Relaxed surfaces of MgNb2O6 (Pbcn)

Miller indices refer to the conventional cell with roughly a = 14.2 Å, b = 5.7 Å, c = 5.0 Å. A slab's termination, or an adsorbate's site, needn't be the most stable one. Unless it was free, the lattice is the bulk crystal's, which may come from another functional.

A (010) slab (8 Mg, 16 Nb and 48 O atoms), relaxed in r2SCAN:
72
Lattice="5.0283 0 0 0 14.2183 0 0 0 25.0106" pbc="T T F"
O 2.461 1.368 7.304
O 0.053 12.851 7.304
O 4.819 3.516 7.461
O 2.859 5.895 7.468
O 4.684 8.324 7.468
O 2.724 10.703 7.461
Mg 1.257 7.109 7.975
Nb 1.215 2.326 8.141
Nb 1.3 11.893 8.141
Nb 3.808 4.806 8.527
Nb 3.735 9.412 8.527
Mg 3.771 0 8.569
O 0.313 1.082 9.102
O 2.236 3.636 9.064
O 0.364 5.752 9.059
O 2.15 8.466 9.059
O 0.278 10.582 9.064
O 2.201 13.136 9.102
O 2.891 5.77 10.241
O 4.652 8.449 10.241
O 2.907 1.194 10.277
O 4.717 3.613 10.325
O 2.826 10.605 10.325
O 4.635 13.025 10.277
Mg 1.257 0 10.632
Nb 1.301 4.866 10.741
Nb 1.213 9.352 10.741
Nb 3.786 2.279 11.425
Nb 3.756 11.94 11.425
Mg 3.771 7.109 11.544
O 2.16 3.498 11.83
O 0.355 10.72 11.83
O 0.352 1.358 11.935
O 0.453 5.989 11.865
O 2.062 8.229 11.865
O 2.162 12.861 11.935
O 2.866 1.358 13.075
O 2.967 5.989 13.145
O 4.576 8.229 13.145
O 4.676 12.861 13.075
O 4.674 3.498 13.18
O 2.869 10.72 13.18
Mg 1.257 7.109 13.466
Nb 1.272 2.279 13.586
Nb 1.242 11.94 13.586
Nb 3.816 4.866 14.27
Nb 3.727 9.352 14.27
Mg 3.771 0 14.379
O 0.393 1.194 14.734
O 2.202 3.613 14.686
O 0.312 10.605 14.686
O 2.121 13.025 14.734
O 0.377 5.77 14.769
O 2.138 8.449 14.769
O 2.828 1.082 15.909
O 4.75 3.636 15.947
O 2.792 10.582 15.947
O 4.715 13.136 15.909
O 2.878 5.752 15.952
O 4.664 8.466 15.952
Mg 1.257 0 16.442
Nb 1.293 4.806 16.483
Nb 1.221 9.412 16.483
Nb 3.729 2.326 16.869
Nb 3.814 11.893 16.869
Mg 3.771 7.109 17.036
O 2.305 3.516 17.55
O 0.344 5.895 17.542
O 2.17 8.324 17.542
O 0.209 10.703 17.55
O 4.975 1.368 17.707
O 2.567 12.851 17.707

A (011) slab (12 Mg, 24 Nb and 72 O atoms), relaxed in r2SCAN:
108
Lattice="7.6132 0 0 0 14.2183 0 0 0 27.7395" pbc="T T F"
O 6.332 1.392 7.444
Mg 0.046 0.018 7.796
O 1.53 12.936 7.856
O 3.556 1.857 8.322
O 3.795 11.239 8.375
O 6.412 12.872 8.447
Nb 5.509 2.179 8.846
O 6.657 3.611 9.154
O 0.913 5.863 9.172
Nb 2.144 11.947 9.19
O 0.921 1.01 9.301
O 0.868 10.504 9.328
Nb 5.157 12.053 9.401
Nb 2.34 2.123 9.734
Mg 2.344 7.045 9.701
O 3.814 8.314 9.716
O 3.781 13.215 9.94
O 4.026 3.484 10.058
O 5.814 10.402 10.163
O 5.81 1.019 10.254
Nb 7.606 4.931 10.404
O 5.754 5.729 10.395
O 1.368 3.469 10.717
Nb 0.021 9.501 10.786
O 1.361 12.801 10.829
Mg 7.554 0.09 10.875
O 1.281 8.214 10.865
Nb 4.361 9.21 11.15
O 3.126 10.816 11.126
O 3.045 5.98 11.193
O 2.869 1.315 11.343
Nb 4.454 4.803 11.31
Mg 4.481 0.088 11.502
O 6.176 8.383 11.516
O 6.093 12.876 11.516
O 6.121 3.596 11.974
O 0.297 5.891 11.989
O 0.298 10.676 12.182
O 0.311 1.412 12.348
Nb 2.174 11.991 12.475
Mg 1.985 6.965 12.601
O 3.57 8.429 12.664
Nb 2.045 2.348 12.917
O 3.441 3.643 12.88
O 3.497 13.128 12.874
O 5.18 10.549 13.006
O 5.144 1.064 13.141
Mg 6.599 7.04 13.081
Nb 6.489 11.956 13.133
O 4.988 5.757 13.185
Nb 6.452 2.319 13.27
O 0.692 12.856 13.459
O 0.66 8.228 13.582
O 0.723 3.481 13.836
O 2.394 10.59 13.903
O 2.457 1.119 14.157
O 2.425 5.747 14.28
Nb 4.278 9.428 14.469
Nb 4.241 4.847 14.606
O 5.586 8.173 14.599
O 5.742 12.866 14.554
O 5.55 3.44 14.734
Mg 4.131 14.149 14.658
Nb 1.073 9.457 14.822
O 7.234 6.019 14.866
O 7.289 10.752 14.859
O 7.161 1.32 15.076
Mg 1.133 14.074 15.138
Nb 0.943 4.882 15.264
O 2.806 8.521 15.392
O 2.819 3.567 15.558
O 4.61 10.705 15.765
O 2.82 13 15.75
O 4.555 1.274 16.224
O 4.637 5.766 16.223
Mg 6.25 7.197 16.237
O 0.249 8.424 16.396
Nb 6.277 11.912 16.43
O 0.072 13.089 16.546
Nb 6.37 2.101 16.59
O 7.605 3.707 16.614
O 1.836 1.105 16.874
O 1.757 5.692 16.911
Mg 3.176 7.199 16.865
Nb 3.097 2.392 16.953
O 1.749 10.578 17.023
Nb 3.124 12.04 17.335
O 4.976 12.838 17.344
O 4.92 8.129 17.485
O 4.917 3.293 17.577
O 6.704 10.593 17.682
O 6.95 6.106 17.8
O 6.916 1.205 18.023
Nb 0.777 9.232 18.005
Mg 0.773 14.154 18.039
Nb 5.573 4.944 18.338
O 2.25 3.395 18.411
O 2.196 8.119 18.438
Nb 0.973 4.838 18.55
O 4.074 10.72 18.586
O 2.204 12.972 18.567
Nb 5.221 9.288 18.894
O 4.318 5.763 19.292
O 6.935 4.13 19.365
O 7.175 8.967 19.417
O 1.587 5.827 19.884
Mg 3.072 7.127 19.943
O 4.398 8.501 20.295

A (211) slab (16 Mg, 32 Nb and 96 O atoms), relaxed in r2SCAN:
144
Lattice="7.6132 0 0 -0.9712 16.099 0 0 0 29.1709" pbc="T T F"
O 3.2 10.158 7.37
O 3.592 7.345 7.807
O 0.459 9.355 7.859
O 2.608 4.95 8.014
Nb 2.393 8.768 8.202
Mg 4.544 11.198 8.327
O -0.207 4.305 8.403
O 0.89 7.074 8.645
O 0.433 1.46 8.857
Nb 4.184 5.738 8.885
Nb 6.858 8.45 8.957
O 6.057 12.285 8.973
Nb 1.108 5.232 9.12
O 5.416 9.59 9.097
O 4.768 3.995 9.202
O 5.864 6.768 9.218
O 5.88 15.152 9.154
Mg 6.518 2.753 9.289
O 5.123 1.275 9.563
O 3.074 14.506 9.642
O 3.49 11.755 9.902
Nb 0.884 0.124 9.959
Mg 3.497 2.502 9.969
O 2.625 9.153 9.973
O 0.472 14.079 10.237
Nb 4.482 15.674 10.218
O 1.855 3.756 10.392
O 3.143 6.154 10.358
Nb 2.245 12.965 10.499
O 2.516 0.822 10.567
O 0.818 11.62 10.626
Nb 6.651 12.686 10.589
O -0.227 8.551 10.759
Mg 4.369 9.962 10.92
O 0.323 5.777 11.058
O 7.26 0.386 11.316
O 6.912 3.305 11.312
O 5.272 13.819 11.433
Mg 1.338 9.75 11.481
O 4.807 8.008 11.646
Nb 6.588 6.931 11.721
O 5.954 11.144 11.67
O 4.156 2.715 11.873
O 5.276 5.495 11.991
O 3.778 15.804 12.149
Nb 1.128 3.893 12.162
Nb 3.383 6.836 12.239
O 2.556 13.323 12.302
O 3.035 10.467 12.414
O 1.978 7.924 12.481
Mg 3.194 0.996 12.565
Nb 5.546 3.614 12.592
O 1.492 2.251 12.788
O 2.522 5.08 12.851
O -0.138 12.842 13.009
O 0.879 15.614 13.033
Mg 0.146 0.741 13.229
Nb 4.465 14.322 13.229
O 0.359 9.984 13.3
O 6.956 7.382 13.41
O -0.202 4.464 13.625
Nb 6.59 11.108 13.606
O 6.174 2.016 13.672
Nb 1.217 13.996 13.744
O 4.692 12.376 13.822
O 5.862 15.167 13.986
O 4.016 6.79 14.099
O 5.192 9.837 14.085
Nb 3.416 10.907 14.129
Mg 1.048 8.207 14.285
O 4.666 4.049 14.409
O 3.045 14.573 14.525
O 3.597 1.526 14.646
O 1.976 12.05 14.762
Mg 5.594 7.892 14.886
Nb 3.226 5.193 15.042
O 1.45 6.262 15.086
O 2.626 9.309 15.072
O 0.78 0.932 15.185
O 1.95 3.723 15.349
Nb 5.425 2.104 15.427
O 6.844 11.635 15.546
O 0.468 14.083 15.499
Nb 0.052 4.991 15.564
O -0.314 8.717 15.761
Nb 2.177 1.777 15.942
O 6.283 6.115 15.871
Mg 6.496 15.358 15.942
O 5.763 0.485 16.138
O 6.78 3.257 16.162
O 4.12 11.019 16.32
O 5.15 13.848 16.383
Nb 1.096 12.485 16.579
Mg 3.448 15.103 16.606
O 4.664 8.175 16.69
O 3.607 5.632 16.757
O 4.086 2.776 16.869
Nb 3.259 9.263 16.932
O 2.864 0.295 17.022
Nb 5.514 12.206 17.009
O 1.366 10.604 17.18
O 2.487 13.384 17.298
Nb 0.054 9.168 17.45
O 0.688 4.955 17.501
O 1.835 8.091 17.525
O 1.37 2.28 17.738
Mg 5.304 6.349 17.69
O -0.27 12.794 17.859
O -0.618 15.713 17.855
O 6.319 10.322 18.113
Mg 2.273 6.137 18.251
O 6.869 7.548 18.411
O 5.824 4.479 18.545
Nb -0.009 3.413 18.582
O 4.126 15.277 18.604
Nb 4.397 3.134 18.672
O 3.499 9.945 18.813
O 4.787 12.343 18.779
O 6.17 2.02 18.934
Nb 2.16 0.426 18.953
O 4.017 6.946 19.198
Mg 3.146 13.597 19.202
Nb 5.758 15.975 19.212
O 3.153 4.344 19.269
O 3.568 1.593 19.529
O 1.519 14.824 19.608
Mg 0.124 13.346 19.882
O 0.762 0.947 20.017
O 0.778 9.331 19.953
O 1.874 12.104 19.969
O 1.226 6.509 20.074
Nb 5.534 10.867 20.051
O 0.585 3.814 20.198
Nb -0.216 7.649 20.214
Nb 2.458 10.362 20.286
O 6.209 14.639 20.314
O 5.752 9.025 20.526
Mg 2.098 4.901 20.843
O 6.849 11.794 20.768
Nb 4.249 7.331 20.969
O 4.034 11.15 21.157
O 6.183 6.744 21.312
O 3.05 8.754 21.364
O 3.442 5.941 21.801

A (110) slab (8 Mg, 16 Nb and 48 O atoms), relaxed in r2SCAN:
72
Lattice="5.0283 0 0 0 15.3244 0 0 0 25.005" pbc="T T F"
O 4.813 6.807 7.366
O 2.73 14.469 7.366
O 2.212 1.878 8.099
O 0.303 9.54 8.099
O 2.83 4.769 8.233
O 4.712 12.431 8.233
Nb 3.449 0.504 8.286
Mg 1.295 5.995 8.344
Nb 4.094 8.166 8.286
Mg 1.219 13.657 8.344
O 0.286 0.052 8.642
O 2.228 7.714 8.642
O 4.566 2.451 9.172
O 2.976 10.113 9.172
Nb 3.63 4.115 9.671
Nb 3.913 11.777 9.671
O 0.273 5.067 9.788
O 2.242 12.729 9.788
Nb 1.121 1.537 9.858
Nb 1.393 9.2 9.858
O 2.748 0.212 10.005
O 4.795 7.874 10.005
O 2.051 3.104 10.527
O 0.463 10.766 10.527
O 2.782 5.567 10.893
O 4.761 13.229 10.893
O 0.421 0.801 11.39
O 2.093 8.463 11.39
Nb 1.169 4.861 11.69
Mg 3.739 7.275 11.719
Nb 1.345 12.523 11.69
Mg 3.804 14.937 11.719
O 4.555 3.64 11.805
O 2.987 11.302 11.805
O 0.431 6.363 12.338
O 2.083 14.026 12.338
O 2.945 1.299 12.667
O 4.597 8.961 12.667
O 2.041 4.022 13.2
O 0.473 11.684 13.2
Mg 1.225 0.387 13.286
Nb 3.683 2.801 13.315
Mg 1.289 8.049 13.286
Nb 3.859 10.464 13.315
O 2.935 6.861 13.615
O 4.607 14.524 13.615
O 0.268 2.096 14.112
O 2.247 9.758 14.112
O 4.565 4.558 14.478
O 2.977 12.221 14.478
O 0.234 7.45 15.001
O 2.281 15.112 15.001
Nb 3.635 6.125 15.147
Nb 3.907 13.787 15.147
O 2.787 2.596 15.217
O 4.756 10.258 15.217
Nb 1.116 3.547 15.334
Nb 1.399 11.209 15.334
O 2.052 5.212 15.833
O 0.462 12.874 15.833
O 2.8 7.61 16.363
O 4.742 15.272 16.363
Mg 3.81 1.667 16.662
Nb 0.935 7.158 16.719
Mg 3.733 9.329 16.662
Nb 1.579 14.82 16.719
O 0.316 2.893 16.772
O 2.198 10.555 16.772
O 4.726 5.784 16.906
O 2.817 13.447 16.906
O 2.299 0.856 17.639
O 0.216 8.518 17.639

A (311) slab (16 Mg, 32 Nb and 96 O atoms), relaxed in r2SCAN:
144
Lattice="7.6132 0 0 2.3498 18.1783 0 0 0 26.9255" pbc="T T F"
O 9.406 15.207 7.29
O 2.586 6.237 7.888
O 0.403 2.308 8.007
O 9.287 17.868 8.127
O 7.443 5.398 8.176
O 3.607 8.589 8.18
O 6.722 14.477 8.192
O 3.075 11.436 8.296
O 6.493 17.432 8.338
O 5.19 2.104 8.746
Mg 6.6 3.62 8.718
O 3.934 17.021 8.703
O 4.751 4.967 8.843
O 8.452 8.269 8.787
Nb 2.388 9.857 8.833
O 7.999 10.821 8.772
O 4.097 14.553 8.815
Nb 2.348 15.719 8.808
Nb 0.951 0.875 8.942
Nb 4.194 6.741 8.902
Nb 5.641 15.745 8.88
Nb 1.087 6.289 9.026
Mg 7.806 12.959 8.951
Nb 5.477 0.305 9.161
Mg 3.537 3.314 9.342
Mg 4.37 12.581 9.314
O 5.852 7.732 9.4
Nb 6.799 9.485 9.499
O 2.545 1.568 9.642
O 5.346 10.553 9.737
O 9.324 13.887 9.786
O 1.851 4.556 9.952
O 8.48 16.423 10.025
O 7.312 0.937 10.323
O 6.272 12.967 10.325
O 3.133 6.895 10.41
O 2.61 9.873 10.646
O 6.934 3.884 10.78
O 5.852 15.835 10.763
O 4.743 0.156 11.027
O 7.945 6.442 10.99
O 4.176 3.204 11.244
O 3.649 12.401 11.172
O 7.331 9.197 11.267
O 3.171 15.274 11.448
Mg 3.207 1.374 11.644
Mg 4.348 10.501 11.622
Nb 2.266 13.502 11.62
Nb 1.147 4.3 11.728
O 8.475 12.118 11.823
Nb 7.78 16.641 11.833
O 4.213 17.998 11.847
O 5.28 5.909 11.872
Nb 6.554 7.373 11.902
O 1.507 2.575 12.049
O 4.797 8.453 12.014
Nb 5.585 3.917 12.127
Nb 6.69 13.133 12.088
O 7.978 14.628 12.109
Mg 1.343 10.128 12.234
Mg 0.158 0.975 12.261
Nb 4.557 16.282 12.284
Nb 3.379 7.172 12.407
O 2.541 5.349 12.642
O 5.925 11.374 12.712
O 9.175 17.363 12.718
O 6.169 2.157 12.876
O 1.962 8.18 12.857
O 5.277 14.129 12.953
O 7.441 4.593 13.244
O 6.356 16.677 13.175
O 3.041 10.673 13.281
O 6.922 7.505 13.645
O 2.522 13.586 13.681
O 3.607 1.501 13.751
O 4.686 4.05 13.972
O 3.794 16.021 14.049
O 8.001 9.998 14.069
O 0.788 0.815 14.207
O 4.038 6.804 14.213
O 7.422 12.829 14.283
Nb 6.584 11.006 14.519
Nb 5.406 1.896 14.642
Mg 8.62 8.051 14.692
Mg 9.805 17.204 14.665
O 1.985 3.55 14.817
Nb 3.273 5.046 14.837
Nb 4.378 14.262 14.798
O 5.166 9.725 14.911
O 8.456 15.603 14.876
Nb 3.409 10.806 15.024
O 5.75 0.181 15.079
Nb 2.183 1.537 15.093
O 1.488 6.061 15.102
O 4.683 12.269 15.054
Nb 8.816 13.879 15.197
Nb 7.697 4.677 15.306
Mg 5.615 7.677 15.304
Mg 6.756 16.805 15.281
O 6.792 2.904 15.477
O 2.632 8.981 15.659
O 5.787 14.974 15.681
O 6.314 5.777 15.754
O 2.018 11.736 15.935
O 5.22 18.022 15.899
O 3.029 14.295 16.146
O 4.111 2.343 16.163
O 7.353 8.306 16.28
O 6.83 11.284 16.515
O 3.691 5.211 16.601
O 2.651 17.242 16.602
O 1.483 1.755 16.9
O 8.112 13.623 16.974
O 0.639 4.291 17.139
O 4.617 7.625 17.189
O 7.418 16.61 17.283
Nb 3.164 8.693 17.427
O 4.111 10.447 17.525
Mg 5.593 5.597 17.611
Mg 6.426 14.865 17.584
Nb 4.486 17.873 17.765
Nb 8.876 11.889 17.9
Nb 4.322 2.433 18.045
Mg 2.157 5.22 17.974
Nb 5.769 11.437 18.023
Nb 9.012 17.303 17.983
Nb 7.615 2.46 18.117
O 5.866 3.626 18.111
Nb 7.575 8.321 18.093
O 1.511 9.909 18.138
O 5.212 13.211 18.082
O 6.03 1.157 18.223
O 1.964 7.357 18.153
Mg 3.363 14.558 18.208
O 4.773 16.074 18.179
O 3.47 0.746 18.587
O 6.888 6.742 18.63
O 3.241 3.702 18.734
O 6.356 9.589 18.746
O 2.52 12.781 18.75
O 0.676 0.31 18.799
O 9.56 15.87 18.918
O 7.377 11.941 19.038
O 0.557 2.971 19.635

A (310) slab (12 Mg, 24 Nb and 72 O atoms), relaxed in r2SCAN:
108
Lattice="5.0283 0 0 0 22.2768 0 0 0 24.9421" pbc="T T F"
O 1.333 6.913 6.579
O 1.182 18.051 6.579
O 0.829 3.971 6.948
O 1.685 15.11 6.948
O 1.805 0.747 7.022
O 0.709 11.885 7.022
Nb 1.319 5.636 7.717
Nb 1.195 16.775 7.717
Nb 1.04 2.203 7.801
Nb 1.474 13.342 7.801
Mg 0.786 10.299 8.066
Mg 1.729 21.437 8.066
O 4.488 1.543 8.292
O 3.1 5.278 8.301
O 4.505 8.877 8.251
O 3.054 12.681 8.292
O 4.443 16.417 8.301
O 3.037 20.016 8.251
O 1.976 2.531 9.369
O 0.393 6.182 9.364
O 0.538 13.669 9.369
O 2.121 17.32 9.364
O 2.168 9.948 9.474
O 0.346 21.087 9.474
Nb 3.777 8.966 9.863
Nb 3.765 20.104 9.863
Mg 3.666 1.642 10.052
Nb 3.785 5.189 10.096
O 4.795 10.859 10.095
Mg 3.876 12.78 10.052
Nb 3.757 16.327 10.096
O 2.747 21.998 10.095
O 4.552 3.571 10.241
O 2.878 7.297 10.212
O 2.99 14.709 10.241
O 4.664 18.435 10.212
O 0.4 8.51 11.024
O 2.114 19.649 11.024
O 0.39 1.081 11.128
O 2.133 4.947 11.052
O 2.124 12.219 11.128
O 0.381 16.085 11.052
Mg 1.244 3.044 11.212
Mg 1.27 14.182 11.212
Nb 1.303 10.636 11.261
Nb 1.211 21.774 11.261
Nb 1.258 6.797 11.397
Nb 1.256 17.935 11.397
O 4.658 5.899 11.835
O 2.884 17.037 11.835
O 2.943 9.616 11.939
O 4.599 20.754 11.939
O 2.928 2.085 11.957
O 4.614 13.223 11.957
O 2.1 6.99 12.985
O 0.429 10.598 13.003
O 0.414 18.129 12.985
O 2.085 21.736 13.003
O 0.37 3.176 13.107
O 2.144 14.315 13.107
Nb 3.77 2.278 13.545
Nb 3.772 13.417 13.545
Mg 3.785 6.031 13.731
Nb 3.817 9.578 13.681
Mg 3.758 17.17 13.731
Nb 3.725 20.716 13.681
O 4.639 7.994 13.814
O 2.904 19.132 13.814
O 4.628 0.564 13.918
O 2.895 4.128 13.89
O 2.914 11.703 13.918
O 4.647 15.266 13.89
O 2.15 1.778 14.73
O 0.476 5.504 14.701
O 0.364 12.916 14.73
O 2.038 16.643 14.701
Nb 1.243 3.886 14.846
O 2.281 9.354 14.847
Nb 1.271 15.024 14.846
O 0.233 20.493 14.847
Mg 1.362 7.433 14.89
Mg 1.152 18.571 14.89
Nb 1.251 0.109 15.079
Nb 1.263 11.248 15.079
O 4.682 10.265 15.468
O 2.86 21.404 15.468
O 4.635 2.893 15.578
O 3.052 6.544 15.574
O 2.907 14.032 15.578
O 4.491 17.682 15.574
O 1.929 3.797 16.641
O 0.586 14.935 16.641
O 0.523 0.198 16.692
O 0.54 7.532 16.651
O 1.991 11.336 16.692
O 1.974 18.671 16.651
Mg 3.3 9.914 16.876
Mg 4.243 21.053 16.876
Nb 3.988 6.871 17.142
Nb 3.554 18.01 17.142
Nb 3.709 3.439 17.225
Nb 3.833 14.577 17.225
O 3.223 8.328 17.92
O 4.319 19.467 17.92
O 4.199 5.104 17.994
O 3.343 16.242 17.994
O 3.696 2.162 18.363
O 3.847 13.301 18.363
